Relaxed structures from a DFT study of a Ga dangling bond (backed by three N) near the interface of Si3N4 on the polar faces of Al0.25Ga0.75N

They can include metastable forms and reference structures, such as a clean host or a free molecule. Learned potentials proposed many of the starting structures, and made any amorphous part.

A reaction's end (Al20Ga55H23N146Si50), relaxed in r2SCAN:
294
Lattice="11.4786 0 0 -0.4415 11.4701 0 -0.3003 -0.2072 23.7841" pbc="T T T"
H 7.289 10.319 0.022
N 10.209 1.198 0.48
N 0.054 6.628 0.543
N 9.185 4.404 0.684
N 7.002 1.978 0.786
N 3.843 2.713 0.837
N 0.761 3.519 0.842
N 6.102 5.024 0.769
N 2.138 8.896 0.841
N 10.575 9.679 0.821
N 4.315 11.078 0.781
N 1.648 0.415 0.948
N 3.114 5.803 0.947
N 8.316 7.368 0.921
N 5.256 8.04 0.91
N 7.481 10.421 1.008
Ga 8.754 2.495 1.245
Ga 10.153 7.855 1.331
Al 9.263 10.966 1.314
Ga 6.548 0.276 1.425
Ga 3.372 0.892 1.44
Al 0.417 1.677 1.357
Ga 5.699 3.186 1.399
Ga 10.963 4.87 1.402
Ga 7.847 5.569 1.446
Al 4.776 6.267 1.45
Ga 1.804 7.046 1.375
Al 0.853 10.186 1.413
Ga 2.591 4.095 1.458
Ga 6.999 8.63 1.541
Ga 3.914 9.329 1.496
N 9.242 10.936 3.233
N 0.372 1.754 3.274
N 8.804 2.513 3.254
N 10.979 4.844 3.314
N 10.118 7.841 3.292
N 0.876 10.075 3.324
N 6.54 0.205 3.373
N 3.504 0.954 3.387
N 5.674 3.32 3.358
N 2.589 4.055 3.407
N 7.839 5.545 3.369
N 4.838 6.327 3.373
N 1.75 7.111 3.373
N 6.962 8.611 3.45
N 3.91 9.319 3.422
Ga 1.698 0.444 3.922
Ga 10.112 1.241 3.943
Ga 7.011 2.013 3.931
Al 3.056 5.827 3.927
Ga 10.562 9.647 3.93
Ga 3.916 2.753 3.991
Ga 0.819 3.517 3.969
Ga 9.216 4.285 3.953
Al 6.101 5.055 3.975
Ga -0.019 6.607 3.993
Ga 8.347 7.341 3.975
Al 5.23 8.077 4.013
Al 2.151 8.855 3.997
Ga 7.47 10.433 3.967
Ga 4.357 11.143 4.036
N 1.709 0.46 5.897
N 10.113 1.228 5.896
N 7.002 1.958 5.902
N 3.909 2.751 5.936
N 0.791 3.543 5.925
N 9.269 4.3 5.903
N 6.122 5.042 5.861
N 3.013 5.843 5.854
N -0.015 6.557 5.945
N 8.352 7.36 5.911
N 5.207 8.129 5.892
N 2.179 8.852 5.9
N 10.554 9.65 5.881
N 7.438 10.455 5.919
N 4.384 11.13 5.989
Al 6.565 0.213 6.53
Ga 8.776 2.5 6.513
Ga 5.685 3.259 6.537
Ga 2.583 4.051 6.531
Al 10.999 4.801 6.528
Ga 7.89 5.558 6.498
Ga 4.79 6.32 6.519
Al 1.736 7.095 6.495
Ga 10.13 7.873 6.534
Ga 6.993 8.642 6.503
Al 3.909 9.364 6.524
Ga 9.229 10.915 6.539
Ga 3.468 0.965 6.569
Ga 0.401 1.738 6.564
Ga 0.848 10.145 6.554
N 6.558 0.216 8.434
N 11.011 4.789 8.425
N 7.845 5.555 8.433
N 1.742 7.099 8.385
N 6.963 8.624 8.445
N 3.939 9.328 8.414
N 3.44 1.004 8.539
N 0.436 1.699 8.538
N 8.771 2.504 8.453
N 5.647 3.285 8.496
N 2.625 4.008 8.496
N 4.844 6.317 8.478
N 10.125 7.911 8.476
N 0.866 10.194 8.53
N 9.233 10.913 8.488
Ga 9.215 4.312 9.032
Ga -0.022 6.603 9.033
Ga 8.333 7.36 9.018
Al 5.242 8.091 9.031
Ga 10.099 1.235 9.105
Ga 6.997 1.998 9.098
Al 3.917 2.764 9.11
Ga 0.855 3.514 9.149
Al 6.126 5.035 9.052
Ga 3.038 5.82 9.093
Ga 2.172 8.859 9.119
Ga 7.452 10.405 9.079
Ga 4.334 11.131 9.054
Al 1.734 0.453 9.179
Ga 10.577 9.694 9.194
N 6.148 5.008 10.941
N 8.364 7.384 10.925
N 5.233 8.093 10.918
N 10.077 1.296 11.039
N 3.922 2.776 11.022
N 9.209 4.315 10.954
N 2.985 5.853 11.039
N 0.001 6.643 10.955
N 7.464 10.405 11.034
N 4.293 11.044 10.998
N 1.722 0.456 11.12
N 7.053 1.978 11.069
N 2.201 8.81 11.087
N 0.83 3.488 11.159
N 10.581 9.759 11.214
Ga 10.979 4.869 11.536
Ga 6.505 0.152 11.588
Ga 3.534 0.97 11.648
Al 8.802 2.58 11.581
Ga 7.878 5.625 11.586
Ga 4.807 6.28 11.56
Ga 10.116 7.904 11.609
Ga 7.006 8.6 11.569
Al 3.952 9.266 11.617
Al 0.35 1.693 11.675
Ga 5.701 3.245 11.655
Al 1.686 7.077 11.684
Ga 2.615 4.085 11.791
Ga 9.151 11.031 11.77
Ga 0.961 10.113 11.88
H 0.051 1.384 13.226
H 4.102 1.156 13.295
H 2.365 2.217 13.276
N 6.122 -0.095 13.401
N 8.957 2.949 13.386
H 1.881 1.681 13.474
N 10.803 5.207 13.46
N 8.089 5.777 13.499
N 5.033 6.126 13.453
N 10.006 7.825 13.502
N 6.998 8.291 13.456
N 1.403 7.162 13.553
N 4.069 8.698 13.562
N 5.594 3.176 13.708
N 2.965 4.332 13.669
N 9.035 -0.009 13.803
N 1.588 9.842 13.826
H -0.008 4.54 13.88
Si 9.156 4.568 13.938
H 4.279 9.636 13.948
H 6.56 3.401 13.967
Si 8.409 7.42 14.012
Si 5.505 7.631 14.048
Si -0.203 6.846 14.124
Si 4.579 4.673 14.209
Si 5.516 1.275 14.343
H 0.412 2.65 14.307
Si 2.398 8.348 14.324
H 9.338 10.974 14.352
Si 6.967 11.169 14.486
Si 8.818 1.718 14.559
N 0.55 3.386 15.005
N 7.223 1.372 15.086
Si 2.178 3.906 15.12
Si 0.887 10.59 15.126
N 1.509 0.792 15.399
N 10.662 10.63 15.55
N 9.203 4.323 15.607
N 3.364 2.721 15.69
N 8.474 7.853 15.722
N 4.638 0.423 15.754
N 10.078 1.833 15.775
N 5.698 7.652 15.761
N 6.602 10.172 15.801
N 4.715 4.826 15.944
N -0.374 6.791 15.877
Si 10.61 3.452 16.033
N 2.816 8.044 16.012
Si -0.124 0.796 16.145
Si 3.021 1.161 16.15
H 9.045 5.118 16.212
N 1.955 5.247 16.256
Si 7.045 8.585 16.305
Si 4.541 3.326 16.821
Si 9.813 7.581 16.759
Si 4.38 7.922 16.755
N 1.286 10.012 16.763
Si 5.269 10.856 16.772
H 6.4 2.024 16.891
Si 0.504 5.746 17.013
Si 3.454 5.383 17.058
Si -0.364 10.191 17.17
N 4.254 9.565 17.399
N 11.075 4.202 17.473
Si 2.517 9.159 17.46
N 5.692 2.338 17.562
H 6.817 6.041 17.698
N 2.6 1.341 17.798
N 10.305 8.908 17.81
N -0.149 0.31 17.872
N 9.406 6.429 17.949
N 6.861 0.113 18.033
N 3.503 3.986 18.046
N 4.062 6.692 17.956
N 7.093 8.757 18.018
H 2.034 0.608 18.199
H 8.753 2.131 18.503
N 0.612 6.738 18.451
Si 7.934 5.987 18.654
Si 7.376 10.352 18.741
Si 2.675 2.725 18.795
Si 10.066 3.879 18.914
Si 5.924 1.269 19.003
N 9.643 2.198 18.991
N 8.36 4.422 19.2
Si 10.573 6.505 19.233
N 2.113 8.841 19.198
Si 10.361 0.678 19.289
N 8.981 10.663 19.375
Si 10.114 9.288 19.511
Si 6.508 8.118 19.581
Si 4.281 6.273 19.68
N 4.984 -0.065 19.814
N 1.297 3.02 19.823
Si 1.612 7.26 19.8
N 10.933 4.97 19.94
N 3.805 2.303 19.993
N 5.43 4.9 20.021
N 2.571 5.85 20.132
N 7.505 6.855 20.11
N 4.899 7.917 20.132
N 6.4 2.474 20.222
N 9.908 7.762 20.183
N 6.643 9.749 20.18
Si 7.116 4.039 20.296
N 2.147 0.312 20.372
Si 1.724 10.057 20.443
Si 1.13 4.646 20.473
N -0.022 9.882 20.464
Si 4.898 3.368 20.612
Si 3.78 0.739 20.655
Si 4.788 9.734 20.662
Si 1.133 1.591 20.913
N 10.993 0.93 21.006
H -0.38 10.698 20.978
Si 8.701 7.366 21.331
N 0.716 7.363 21.423
H 0.175 8.227 21.382
N 3.145 9.872 21.538
Si 7.267 10.089 21.777
N 8.374 0.278 22.023
N 7.357 4.312 22.037
N 0.783 4.823 22.188
N 9.555 6.024 22.225
N 8.213 8.741 22.183
N 4.079 0.938 22.335
N 4.518 3.644 22.272
N 5.538 10.144 22.268
H 7.571 0.821 22.364
Si 9.815 1.252 22.379
N 1.675 2.292 22.399
N 10.116 3.031 22.384
H 5.485 6.137 22.396
Si -0.153 6.237 22.506
Si 8.966 4.399 22.692
Si 5.775 4.746 22.799
Si 4.058 10.824 22.815
Si 3.432 2.41 22.899
Si 0.379 3.345 22.902
H 1.913 8.669 23.603
H 10.223 9.449 23.58
H 7.959 7.321 23.694
H 4.984 7.893 23.673

A reaction's end (Al20Ga55H23N146Si50), relaxed in r2SCAN:
294
Lattice="11.4786 0 0 -0.4415 11.4701 0 -0.3003 -0.2072 23.7841" pbc="T T T"
H 7.275 10.322 0.018
N 10.197 1.202 0.476
N 0.042 6.631 0.539
N 9.173 4.408 0.68
N 6.99 1.982 0.782
N 3.831 2.717 0.833
N 0.749 3.523 0.838
N 6.09 5.028 0.765
N 2.126 8.9 0.837
N 10.563 9.682 0.817
N 4.303 11.082 0.777
N 1.636 0.419 0.943
N 3.102 5.807 0.943
N 8.304 7.372 0.917
N 5.244 8.044 0.906
N 7.468 10.425 1.004
Ga 8.742 2.499 1.241
Ga 10.141 7.859 1.327
Al 9.251 10.97 1.31
Ga 6.536 0.28 1.421
Ga 3.359 0.896 1.436
Al 0.405 1.681 1.353
Ga 5.687 3.191 1.395
Ga 10.951 4.873 1.398
Ga 7.835 5.573 1.442
Al 4.764 6.271 1.446
Ga 1.792 7.05 1.371
Al 0.841 10.19 1.409
Ga 2.579 4.099 1.454
Ga 6.987 8.634 1.537
Ga 3.902 9.332 1.492
N 9.23 10.94 3.229
N 0.36 1.757 3.27
N 8.792 2.517 3.25
N 10.967 4.848 3.31
N 10.105 7.844 3.288
N 0.864 10.079 3.32
N 6.528 0.209 3.368
N 3.492 0.958 3.383
N 5.662 3.324 3.354
N 2.577 4.059 3.403
N 7.827 5.549 3.365
N 4.826 6.331 3.368
N 1.738 7.115 3.369
N 6.95 8.615 3.446
N 3.898 9.323 3.418
Ga 1.686 0.448 3.918
Ga 10.1 1.245 3.939
Ga 6.999 2.017 3.927
Ga 9.204 4.289 3.949
Al 3.044 5.831 3.923
Ga 10.55 9.651 3.925
Ga 3.904 2.757 3.987
Ga 0.807 3.52 3.965
Al 6.089 5.059 3.971
Ga -0.031 6.611 3.989
Ga 8.335 7.345 3.971
Al 5.218 8.081 4.009
Al 2.139 8.859 3.993
Ga 7.458 10.437 3.963
Ga 4.345 11.147 4.032
N 3.001 5.846 5.85
N 1.697 0.464 5.893
N 10.101 1.232 5.892
N 6.99 1.962 5.898
N 3.897 2.755 5.932
N 0.779 3.547 5.921
N 9.257 4.304 5.899
N 6.11 5.046 5.856
N -0.027 6.561 5.941
N 8.341 7.364 5.907
N 5.195 8.133 5.888
N 2.167 8.856 5.896
N 10.542 9.654 5.877
N 7.426 10.459 5.915
N 4.372 11.134 5.985
Al 6.553 0.217 6.526
Ga 8.764 2.504 6.508
Ga 5.673 3.263 6.533
Ga 2.571 4.055 6.527
Al 10.987 4.804 6.524
Ga 7.878 5.561 6.494
Ga 4.778 6.324 6.515
Al 1.724 7.099 6.491
Ga 10.118 7.877 6.53
Ga 6.981 8.646 6.498
Al 3.897 9.368 6.52
Ga 0.836 10.149 6.55
Ga 9.216 10.918 6.535
Ga 3.456 0.969 6.565
Ga 0.389 1.741 6.56
N 6.546 0.219 8.43
N 8.759 2.508 8.449
N 10.999 4.792 8.421
N 7.833 5.559 8.428
N 1.731 7.102 8.381
N 6.951 8.628 8.441
N 3.928 9.332 8.41
N 3.428 1.008 8.534
N 0.424 1.703 8.534
N 5.635 3.289 8.492
N 2.613 4.012 8.492
N 4.832 6.321 8.473
N 10.113 7.915 8.472
N 0.854 10.197 8.525
N 9.221 10.916 8.483
Ga 9.203 4.316 9.028
Al 6.114 5.039 9.048
Ga -0.034 6.607 9.029
Ga 8.321 7.364 9.013
Al 5.23 8.095 9.027
Ga 4.322 11.135 9.05
Ga 10.087 1.238 9.101
Ga 6.985 2.002 9.094
Al 3.905 2.768 9.106
Ga 0.843 3.517 9.145
Ga 3.026 5.823 9.089
Ga 2.16 8.862 9.115
Ga 7.44 10.409 9.075
Al 1.722 0.457 9.175
Ga 10.565 9.698 9.19
N 9.197 4.319 10.949
N 6.136 5.012 10.937
N 8.352 7.388 10.921
N 5.221 8.097 10.914
N 10.065 1.3 11.035
N 3.91 2.78 11.017
N 2.973 5.857 11.035
N -0.011 6.647 10.951
N 7.452 10.409 11.03
N 4.281 11.047 10.994
N 1.71 0.46 11.116
N 7.041 1.982 11.065
N 2.189 8.814 11.083
N 0.818 3.491 11.155
N 10.569 9.763 11.21
Ga 10.967 4.873 11.532
Ga 6.492 0.156 11.584
Ga 3.522 0.974 11.646
Al 8.79 2.584 11.576
Ga 7.866 5.629 11.582
Ga 4.795 6.284 11.556
Ga 10.104 7.908 11.605
Ga 6.994 8.604 11.565
Al 3.94 9.27 11.613
Al 0.337 1.697 11.671
Ga 5.689 3.249 11.651
Al 1.674 7.081 11.68
Ga 2.603 4.088 11.787
Ga 9.139 11.035 11.765
Ga 0.949 10.117 11.876
H 0.039 1.388 13.223
H 4.088 1.159 13.291
H 2.35 2.223 13.274
N 6.111 -0.09 13.397
N 8.944 2.953 13.382
N 5.021 6.13 13.449
H 1.866 1.686 13.471
N 10.791 5.211 13.456
N 8.077 5.781 13.495
N 1.391 7.166 13.55
N 9.994 7.829 13.498
N 6.986 8.295 13.452
N 4.057 8.702 13.558
N 5.582 3.179 13.704
N 2.954 4.336 13.665
N 9.023 -0.005 13.799
N 1.576 9.846 13.822
H -0.02 4.544 13.876
Si 9.144 4.572 13.934
H 4.267 9.64 13.944
H 6.548 3.404 13.963
Si 8.397 7.424 14.008
Si 5.493 7.635 14.044
Si -0.215 6.85 14.12
Si 4.567 4.677 14.205
Si 5.505 1.279 14.34
H 0.401 2.653 14.303
Si 2.386 8.352 14.32
H 9.326 10.979 14.348
Si 6.955 11.173 14.482
Si 8.806 1.722 14.555
N 0.538 3.39 15.001
N 7.211 1.376 15.083
Si 2.166 3.91 15.117
Si 0.875 10.594 15.122
N 1.497 0.796 15.395
N 10.65 10.634 15.546
N 9.191 4.327 15.603
N 3.352 2.725 15.687
N 8.462 7.858 15.718
N 4.627 0.428 15.75
N 10.066 1.836 15.771
N 5.686 7.656 15.757
N 6.59 10.176 15.797
N 4.704 4.83 15.94
N -0.386 6.795 15.873
Si 10.598 3.456 16.029
N 2.804 8.048 16.008
Si -0.135 0.8 16.141
Si 3.01 1.165 16.146
H 9.033 5.121 16.208
N 1.943 5.251 16.252
Si 7.033 8.589 16.301
Si 4.529 3.33 16.817
Si 9.801 7.585 16.755
Si 4.368 7.926 16.751
N 1.274 10.016 16.759
Si 5.257 10.86 16.769
H 6.389 2.028 16.887
Si 0.492 5.75 17.009
Si 3.442 5.387 17.054
Si -0.376 10.195 17.166
N 4.242 9.57 17.396
N 11.063 4.206 17.469
Si 2.506 9.163 17.457
N 5.681 2.342 17.559
H 6.805 6.045 17.695
N 2.588 1.344 17.794
N 10.293 8.912 17.806
N -0.16 0.315 17.868
N 9.393 6.433 17.946
N 6.849 0.117 18.029
N 3.491 3.99 18.042
N 4.05 6.696 17.952
N 7.082 8.761 18.015
H 2.021 0.612 18.195
N 0.6 6.743 18.447
H 8.74 2.135 18.502
Si 7.922 5.991 18.651
Si 7.364 10.356 18.737
Si 2.663 2.729 18.791
Si 10.054 3.883 18.91
Si 5.913 1.273 18.999
N 9.631 2.203 18.987
N 8.348 4.427 19.196
Si 10.561 6.509 19.23
N 2.102 8.845 19.194
Si 10.35 0.682 19.285
N 8.969 10.667 19.372
Si 10.103 9.293 19.508
Si 6.496 8.122 19.577
Si 4.269 6.277 19.676
N 4.972 -0.061 19.81
N 1.285 3.024 19.819
Si 1.601 7.264 19.797
N 10.921 4.974 19.936
N 3.792 2.308 19.99
N 5.418 4.904 20.017
N 2.559 5.854 20.128
N 7.493 6.859 20.107
N 4.887 7.922 20.128
N 6.388 2.478 20.218
N 9.897 7.766 20.18
N 6.631 9.753 20.176
Si 7.104 4.043 20.292
N 2.135 0.316 20.368
Si 1.712 10.061 20.439
Si 1.118 4.65 20.468
N -0.034 9.886 20.461
Si 4.886 3.372 20.608
Si 3.768 0.744 20.651
Si 4.776 9.738 20.658
Si 1.121 1.595 20.909
N 10.981 0.934 21.002
H -0.392 10.701 20.975
Si 8.689 7.371 21.328
N 0.704 7.367 21.419
H 0.164 8.231 21.378
N 3.133 9.876 21.534
Si 7.255 10.093 21.774
N 8.362 0.283 22.019
N 7.345 4.316 22.033
N 0.771 4.828 22.184
N 9.543 6.028 22.221
N 8.201 8.746 22.179
N 4.068 0.942 22.331
N 4.506 3.648 22.268
N 5.526 10.148 22.264
H 7.559 0.827 22.356
Si 9.803 1.256 22.375
N 1.663 2.296 22.395
N 10.104 3.035 22.38
H 5.473 6.142 22.392
Si -0.165 6.241 22.502
Si 8.954 4.403 22.688
Si 5.763 4.75 22.795
Si 4.045 10.828 22.811
Si 3.42 2.414 22.895
Si 0.367 3.349 22.898
H 1.902 8.673 23.599
H 10.211 9.452 23.576
H 7.947 7.324 23.689
H 4.972 7.897 23.669

A reaction's end (Al20Ga55H23N146Si50), relaxed in r2SCAN:
294
Lattice="11.4786 0 0 -0.4415 11.4701 0 -0.3003 -0.2072 23.7841" pbc="T T T"
H 7.277 10.323 0.017
N 10.197 1.202 0.474
N 0.043 6.632 0.538
N 9.174 4.409 0.678
N 6.991 1.983 0.781
N 3.831 2.717 0.831
N 0.75 3.523 0.837
N 6.09 5.029 0.764
N 2.126 8.9 0.835
N 10.564 9.683 0.815
N 4.304 11.082 0.775
N 1.637 0.42 0.942
N 3.102 5.808 0.941
N 8.305 7.373 0.915
N 5.244 8.045 0.904
N 7.469 10.426 1.002
Ga 8.742 2.5 1.24
Ga 10.141 7.859 1.326
Al 9.251 10.971 1.309
Ga 6.536 0.28 1.419
Ga 3.36 0.897 1.434
Al 0.405 1.681 1.352
Ga 5.688 3.191 1.393
Ga 10.951 4.874 1.396
Ga 7.835 5.574 1.441
Al 4.764 6.271 1.444
Ga 1.792 7.051 1.37
Al 0.841 10.191 1.407
Ga 2.579 4.1 1.453
Ga 6.988 8.635 1.536
Ga 3.902 9.333 1.491
N 8.792 2.518 3.249
N 9.231 10.941 3.227
N 0.361 1.758 3.269
N 10.967 4.848 3.308
N 10.106 7.845 3.286
N 0.864 10.08 3.319
N 6.529 0.209 3.367
N 3.493 0.959 3.381
N 5.663 3.324 3.353
N 2.578 4.06 3.401
N 7.827 5.55 3.364
N 4.826 6.332 3.367
N 1.738 7.115 3.368
N 6.95 8.616 3.444
N 3.899 9.324 3.417
Ga 1.686 0.449 3.917
Ga 10.1 1.246 3.938
Ga 6.999 2.017 3.925
Ga 9.204 4.29 3.947
Al 3.044 5.832 3.921
Ga 10.55 9.652 3.924
Ga 3.904 2.758 3.986
Ga 0.807 3.521 3.964
Al 6.089 5.06 3.969
Ga -0.03 6.612 3.988
Ga 8.335 7.346 3.97
Al 5.219 8.081 4.008
Al 2.139 8.859 3.992
Ga 7.458 10.437 3.962
Ga 4.346 11.148 4.03
N 3.001 5.847 5.848
N 1.698 0.465 5.892
N 10.102 1.232 5.891
N 6.99 1.963 5.896
N 3.898 2.756 5.93
N 0.779 3.547 5.92
N 9.257 4.305 5.897
N 6.11 5.047 5.855
N -0.027 6.561 5.94
N 8.341 7.364 5.906
N 5.195 8.133 5.887
N 2.167 8.857 5.894
N 10.542 9.655 5.876
N 7.427 10.459 5.913
N 4.372 11.134 5.984
Al 6.554 0.218 6.525
Ga 8.764 2.504 6.507
Ga 5.673 3.263 6.532
Ga 2.571 4.056 6.525
Al 10.987 4.805 6.522
Ga 7.878 5.562 6.492
Ga 4.778 6.324 6.514
Al 1.724 7.1 6.49
Ga 10.118 7.878 6.528
Ga 6.981 8.647 6.497
Al 3.897 9.369 6.518
Ga 0.836 10.149 6.548
Ga 9.217 10.919 6.534
Ga 3.456 0.97 6.563
Ga 0.389 1.742 6.559
N 6.546 0.22 8.428
N 8.759 2.509 8.447
N 10.999 4.793 8.419
N 7.833 5.559 8.427
N 1.731 7.103 8.38
N 6.952 8.629 8.44
N 3.928 9.332 8.408
N 3.429 1.009 8.533
N 0.424 1.703 8.533
N 5.635 3.29 8.491
N 2.613 4.012 8.491
N 4.833 6.321 8.472
N 10.114 7.916 8.47
N 0.854 10.198 8.524
N 9.222 10.917 8.482
Ga 9.204 4.317 9.026
Al 6.114 5.04 9.047
Ga -0.034 6.607 9.027
Ga 8.322 7.365 9.012
Al 5.23 8.096 9.026
Ga 4.322 11.135 9.048
Ga 10.087 1.239 9.1
Ga 6.985 2.003 9.093
Al 3.905 2.769 9.105
Ga 0.843 3.518 9.144
Ga 3.026 5.824 9.087
Ga 2.161 8.863 9.114
Ga 7.44 10.41 9.074
Al 1.723 0.458 9.173
Ga 10.565 9.698 9.189
N 9.197 4.319 10.948
N 6.136 5.013 10.936
N -0.01 6.648 10.95
N 8.352 7.388 10.92
N 5.221 8.097 10.912
N 10.065 1.3 11.033
N 3.91 2.781 11.016
N 2.973 5.857 11.034
N 7.452 10.409 11.029
N 4.282 11.048 10.992
N 1.711 0.461 11.114
N 7.041 1.983 11.064
N 2.19 8.815 11.082
N 0.819 3.492 11.154
N 10.569 9.764 11.209
Ga 10.967 4.873 11.53
Ga 6.493 0.157 11.582
Ga 3.522 0.975 11.643
Al 8.79 2.584 11.575
Ga 5.689 3.25 11.649
Ga 7.866 5.629 11.581
Ga 4.795 6.285 11.554
Ga 10.104 7.909 11.604
Ga 6.994 8.604 11.563
Al 3.94 9.271 11.611
Al 0.338 1.698 11.669
Al 1.674 7.082 11.678
Ga 2.603 4.089 11.786
Ga 9.139 11.035 11.764
Ga 0.95 10.117 11.875
H 0.041 1.385 13.22
H 4.089 1.161 13.289
H 2.357 2.225 13.279
N 6.11 -0.09 13.396
N 8.945 2.953 13.38
N 5.021 6.13 13.447
H 1.864 1.69 13.456
N 10.792 5.212 13.454
N 8.077 5.781 13.494
N 1.392 7.167 13.548
N 9.994 7.829 13.497
N 6.986 8.295 13.45
N 4.058 8.703 13.557
N 5.582 3.18 13.703
N 2.954 4.336 13.664
N 9.023 -0.004 13.797
N 1.577 9.847 13.821
H -0.02 4.543 13.873
Si 9.144 4.572 13.933
H 4.267 9.64 13.942
H 6.548 3.406 13.961
Si 8.397 7.424 14.007
Si 5.494 7.635 14.042
Si -0.214 6.85 14.119
Si 4.567 4.678 14.203
Si 5.504 1.279 14.338
H 0.404 2.652 14.304
Si 2.386 8.353 14.318
H 9.326 10.979 14.347
Si 6.955 11.173 14.48
Si 8.806 1.723 14.553
N 0.539 3.391 15
N 7.211 1.376 15.081
Si 2.167 3.911 15.115
Si 0.876 10.595 15.12
N 1.496 0.797 15.393
N 10.651 10.634 15.544
N 9.192 4.328 15.601
N 4.627 0.428 15.749
N 3.352 2.726 15.685
N 8.463 7.858 15.716
N 10.066 1.837 15.77
N 5.686 7.657 15.755
N 6.59 10.177 15.795
N 4.704 4.831 15.939
N -0.386 6.796 15.871
Si 10.599 3.456 16.027
N 2.804 8.049 16.006
Si -0.135 0.8 16.14
Si 3.009 1.166 16.145
H 9.034 5.122 16.206
N 1.944 5.253 16.251
Si 7.034 8.589 16.299
Si 4.368 7.927 16.749
Si 4.529 3.331 16.816
Si 9.801 7.586 16.753
N 1.274 10.017 16.758
Si 5.258 10.861 16.767
H 6.389 2.029 16.885
Si 0.492 5.751 17.008
Si 3.443 5.388 17.052
Si -0.376 10.196 17.165
N 4.242 9.57 17.394
N 11.064 4.206 17.468
Si 2.506 9.164 17.455
N 5.681 2.343 17.557
H 6.805 6.046 17.693
N 2.588 1.346 17.792
N 10.293 8.913 17.805
N -0.16 0.315 17.866
N 9.394 6.433 17.944
N 6.85 0.118 18.027
N 3.491 3.991 18.041
N 4.051 6.697 17.951
N 7.082 8.762 18.013
H 2.022 0.614 18.194
N 0.6 6.743 18.445
H 8.742 2.136 18.497
Si 7.922 5.992 18.649
Si 7.365 10.357 18.735
Si 2.663 2.73 18.79
Si 10.055 3.883 18.909
Si 5.913 1.274 18.997
N 9.632 2.203 18.985
N 8.349 4.427 19.194
Si 10.561 6.51 19.228
N 2.102 8.846 19.193
Si 10.35 0.682 19.283
N 8.969 10.668 19.37
Si 10.103 9.293 19.506
Si 6.496 8.123 19.575
Si 4.269 6.278 19.674
N 4.973 -0.06 19.809
N 1.285 3.025 19.818
Si 1.601 7.265 19.795
N 10.921 4.975 19.934
N 3.792 2.309 19.989
N 5.419 4.905 20.016
N 2.56 5.855 20.127
N 7.493 6.859 20.105
N 4.887 7.922 20.127
N 6.388 2.479 20.217
N 9.897 7.767 20.178
N 6.632 9.754 20.175
Si 7.104 4.044 20.29
N 2.135 0.317 20.366
Si 1.713 10.062 20.437
Si 1.118 4.651 20.467
N -0.033 9.887 20.459
Si 3.768 0.744 20.65
Si 4.886 3.373 20.607
Si 4.777 9.739 20.656
Si 1.121 1.596 20.907
N 10.981 0.935 21
H -0.392 10.702 20.973
Si 8.689 7.371 21.326
N 0.704 7.367 21.418
H 0.164 8.232 21.377
N 3.134 9.877 21.532
Si 7.256 10.094 21.772
N 8.363 0.283 22.018
N 7.345 4.317 22.031
N 0.771 4.828 22.183
N 9.543 6.029 22.219
N 8.201 8.746 22.178
N 4.068 0.943 22.33
N 4.507 3.648 22.267
N 5.526 10.149 22.263
H 7.559 0.827 22.357
Si 9.803 1.257 22.374
N 1.663 2.297 22.394
N 10.105 3.036 22.378
H 5.473 6.142 22.391
Si -0.165 6.242 22.501
Si 8.955 4.404 22.686
Si 5.763 4.751 22.793
Si 4.046 10.829 22.809
Si 3.42 2.415 22.894
Si 0.367 3.35 22.896
H 1.902 8.673 23.598
H 10.212 9.453 23.575
H 7.947 7.325 23.688
H 4.973 7.897 23.668
